Relaxed surfaces of CaHfO3 (Im-3)

Miller indices refer to the conventional cell with roughly a = 8.0 Å. A slab's termination, or an adsorbate's site, needn't be the most stable one. Unless it was free, the lattice is the bulk crystal's, which may come from another functional.

A (110) slab (8 Ca, 8 Hf and 24 O atoms), relaxed in r2SCAN with the first 16 atoms held:
40
Lattice="6.9584 0 0 -2.3195 6.5605 0 0 0 25.8721" pbc="T T F"
O 1.902 3.575 11.431
Hf 1.16 1.64 11.487
Ca 4.639 1.64 11.487
Ca 0 4.92 11.487
Hf 3.479 4.92 11.487
O -1.902 6.265 11.544
O -0.417 2.264 12.681
O 2.366 6.199 12.681
O 2.273 1.246 13.192
O 4.222 4.002 13.192
O -0.046 4.953 13.817
Ca 0 0 14.328
Hf 3.479 0 14.328
Hf -1.16 3.28 14.328
Ca 2.319 3.28 14.328
O 4.685 1.608 14.839
O 1.909 1.141 7.824
O 4.2 4.38 7.824
O 4.895 1.459 8.154
Ca 6.808 0.107 8.488
Hf 3.353 0.171 8.649
Hf 5.596 3.343 8.649
O 0.206 4.775 8.591
Ca 2.155 3.397 8.714
O 0.114 2.135 9.78
O 2.664 5.741 9.78
O 2.785 0.827 10.421
O 4.788 3.659 10.421
O 0.445 2.359 15.343
O 2.563 5.355 15.343
O 2.318 0.417 15.987
O 5.018 4.236 15.987
Hf 1.022 1.778 17.127
Hf 3.303 5.004 17.127
Ca 4.608 1.662 17.239
O 2.687 3.02 17.393
Ca -0.235 5.087 17.364
O -2.265 6.522 17.486
O -0.386 2.813 17.967
O 1.859 5.987 17.967

A (100) slab (12 Ca, 12 Hf and 36 O atoms), relaxed in r2SCAN with the first 24 atoms held:
60
Lattice="8.0349 0 0 0 8.0349 0 0 0 27.0724" pbc="T T F"
Hf 2.009 2.009 11.527
Hf 6.026 2.009 11.527
Hf 2.009 6.026 11.527
Hf 6.026 6.026 11.527
O 4.017 2.41 11.849
O 4.017 5.625 11.849
O 2.33 0 11.929
O 5.705 0 11.929
Ca 0 0 13.536
Ca 4.017 0 13.536
O 1.608 2.33 13.536
O 6.427 2.33 13.536
Ca 0 4.017 13.536
Ca 4.017 4.017 13.536
O 1.608 5.705 13.536
O 6.427 5.705 13.536
O 2.33 0 15.144
O 5.705 0 15.144
O 4.017 2.41 15.224
O 4.017 5.625 15.224
Hf 2.009 2.009 15.545
Hf 6.026 2.009 15.545
Hf 2.009 6.026 15.545
Hf 6.026 6.026 15.545
Hf 2.171 2.087 7.715
Hf 5.864 5.948 7.715
O 0.35 1.882 7.945
O 2.353 3.896 7.933
O 5.682 4.139 7.933
O 7.685 6.152 7.945
Ca 0 4.017 9.2
Ca 0 0 9.486
O 2.63 1.655 9.512
O 5.404 6.379 9.512
O 5.673 1.475 9.643
O 2.362 6.56 9.643
Ca 4.017 4.017 9.724
Ca 4.017 0 10.113
O 1.694 3.989 11.02
O 6.341 4.046 11.02
O 0.046 1.555 11.245
O 7.989 6.479 11.245
O 7.989 1.555 15.827
O 0.046 6.479 15.827
O 1.694 4.046 16.052
O 6.341 3.989 16.052
Ca 4.017 0 16.959
Ca 4.017 4.017 17.349
O 2.362 1.475 17.429
O 5.673 6.56 17.429
Ca 0 0 17.586
O 5.404 1.655 17.561
O 2.63 6.379 17.561
Ca 0 4.017 17.872
O 7.685 1.882 19.127
O 5.682 3.896 19.14
O 2.353 4.139 19.14
O 0.35 6.152 19.127
Hf 5.864 2.087 19.357
Hf 2.171 5.948 19.357

A (301) slab (20 Ca, 20 Hf and 60 O atoms), relaxed in r2SCAN with the first 36 atoms held:
100
Lattice="8.0349 0 0 4.0175 12.7043 0 0 0 27.9023" pbc="T T F"
O 6.348 9.655 11.576
O 9.722 9.655 11.576
O 4.017 7.902 11.753
O 1.608 2.871 11.855
O 6.427 2.871 11.855
O 8.035 11.916 12.414
Ca 4.017 5.082 12.592
Ca 8.035 5.082 12.592
Hf 6.026 11.434 12.592
Hf 10.044 11.434 12.592
O 4.017 10.952 12.77
O 6.427 7.292 13.329
O 9.642 7.292 13.329
O 4.017 2.262 13.43
O 1.687 0.508 13.608
O 6.348 0.508 13.608
Hf 2.009 2.541 13.862
Hf 6.026 2.541 13.862
Ca 4.017 8.893 13.862
Ca 8.035 8.893 13.862
O 2.33 4.573 14.117
O 5.705 4.573 14.117
O 8.035 2.82 14.294
O 6.427 10.494 14.396
O 9.642 10.494 14.396
O 4.017 6.834 14.955
Ca 0 0 15.133
Ca 4.017 0 15.133
Hf 2.009 6.352 15.133
Hf 6.026 6.352 15.133
O 8.035 5.87 15.311
O 2.41 2.211 15.869
O 5.625 2.211 15.869
O 4.017 9.884 15.971
O 6.348 8.131 16.148
O 9.722 8.131 16.148
Ca 8.035 2.518 7.899
Ca 4.017 3.062 7.908
O 8.035 0.308 8.287
O 2.441 4.746 8.269
O 5.594 4.746 8.269
O 2.039 2.088 8.687
O 5.995 2.088 8.687
O 5.972 10.757 8.674
O 10.098 10.757 8.674
Ca 8.035 6.351 8.926
Ca 4.017 6.258 8.963
Hf 5.949 12.661 8.983
Hf 10.121 12.661 8.983
O 4.017 0.018 9.119
Ca 4.017 9.6 9.242
O 5.706 7.8 9.288
O 10.364 7.8 9.288
O 8.035 4.09 9.653
Ca 8.035 10.205 9.758
Hf 2.029 3.837 10.044
Hf 6.006 3.837 10.044
O 4.017 3.333 10.279
O 8.035 7.197 10.931
O 5.723 12.677 10.912
O 10.347 12.677 10.912
O 2.296 5.544 11.079
O 5.738 5.544 11.079
Ca 4.017 1.235 11.338
Hf 6.017 7.675 11.266
Hf 10.053 7.675 11.266
Ca 8.035 1.217 11.819
Hf 6.067 10.215 16.373
Hf 10.003 10.215 16.373
Ca 4.017 3.63 16.556
Ca 8.035 3.572 16.567
O 5.733 12.171 16.572
O 10.337 12.171 16.572
O 8.035 10.401 16.944
O 2.539 5.592 17.014
O 5.496 5.592 17.014
Ca 4.017 7.694 17.275
O 8.035 1.421 17.424
O 4.017 0.771 17.549
Ca 8.035 7.411 17.617
Hf 2.043 1.228 17.783
Hf 5.992 1.228 17.783
O 2.181 3.195 18.411
O 5.854 3.195 18.411
O 5.559 9.829 18.421
O 10.511 9.829 18.421
O 8.035 5.194 18.569
Ca 4.017 11.723 18.726
Hf 2.12 5.106 18.848
Hf 5.915 5.106 18.848
Ca 8.035 11.705 19.027
O 6.184 7.225 19.302
O 9.886 7.225 19.302
O 5.977 12.689 19.322
O 10.093 12.689 19.322
O 4.017 5.27 19.501
Hf 5.965 8.955 20.053
Hf 10.105 8.955 20.053
O 8.035 9.472 20.287
O 4.017 9.093 20.718

A (310) slab (20 Ca, 20 Hf and 60 O atoms), relaxed in r2SCAN with the first 40 atoms held:
100
Lattice="8.0349 0 0 -4.0175 12.7043 0 0 0 28.563" pbc="T T F"
Hf 2.009 0 11.83
Hf 6.026 0 11.83
Ca 0 6.352 11.83
Ca 4.017 6.352 11.83
O 0 0.178 12.312
O -1.687 8.638 12.592
O 1.687 8.638 12.592
O 2.41 1.804 12.77
O 5.625 1.804 12.77
O 4.017 4.243 12.821
Hf 2.009 3.811 13.1
Hf 6.026 3.811 13.1
Ca 0 10.163 13.1
Ca 4.017 10.163 13.1
O 0 3.38 13.379
O -1.608 5.819 13.43
O 1.608 5.819 13.43
O -1.687 11.688 13.608
O 1.687 11.688 13.608
O 4.017 7.445 13.888
Ca 0 1.27 14.371
Ca 4.017 1.27 14.371
Hf -2.009 7.623 14.371
Hf 2.009 7.623 14.371
O 0 7.801 14.853
O 2.33 3.557 15.133
O 5.705 3.557 15.133
O -2.41 9.427 15.311
O 2.41 9.427 15.311
O 4.017 11.866 15.362
Ca 0 5.082 15.641
Ca 4.017 5.082 15.641
Hf -2.009 11.434 15.641
Hf 2.009 11.434 15.641
O 0 11.002 15.92
O 2.41 0.737 15.971
O 5.625 0.737 15.971
O 2.33 6.607 16.149
O 5.705 6.607 16.149
O 0 2.363 16.429
O 2.048 6.46 7.734
O 5.987 6.46 7.734
Ca 0 7.788 8.002
Ca 4.017 7.553 8.068
O -1.639 9.4 8.61
O 1.639 9.4 8.61
O 0 4.577 9.027
Hf 1.937 5.236 9.259
Hf 6.097 5.236 9.259
Ca 0 11.025 9.336
O 4.017 4.905 9.423
Ca 4.017 11.925 9.575
O 1.556 0.812 10.013
O 6.479 0.812 10.013
O -1.712 6.782 10.432
O 1.712 6.782 10.432
O 4.017 8.294 10.363
Ca 0 2.501 10.489
Hf -2.02 8.944 10.542
Hf 2.02 8.944 10.542
O 0 9.334 10.732
Ca 4.017 2.736 10.885
O 1.879 3.936 11.01
O 6.156 3.936 11.01
O -2.574 10.826 11.015
O 2.574 10.826 11.015
O 0 12.398 11.286
Hf 2.015 2.524 16.914
Hf 6.02 2.524 16.914
Ca 4.017 9.165 17.016
Ca 0 8.895 17.089
O 4.017 2.757 17.464
O -2.492 11.039 17.655
O 2.492 11.039 17.655
O 1.599 4.406 17.788
O 6.436 4.406 17.788
Hf 2.051 6.387 18.057
Hf 5.984 6.387 18.057
O 0 6.63 18.05
O -2.149 8.389 18.41
O 2.149 8.389 18.41
O 4.017 5.941 18.575
O 1.553 1.616 18.703
O 6.482 1.616 18.703
Ca 4.017 12.606 18.651
Ca 0 12.654 18.682
O 0 10.172 19.13
Ca 0 3.669 19.407
Hf -2.069 10.25 19.398
Hf 2.069 10.25 19.398
Ca 4.017 3.798 19.64
O 4.017 10.107 19.901
O -1.86 12.116 20.096
O 1.86 12.116 20.096
O 4.017 1.489 20.494
Hf 1.949 1.502 20.644
Hf 6.086 1.502 20.644
O 1.968 3.454 20.656
O 6.067 3.454 20.656
O 0 1.225 21.097
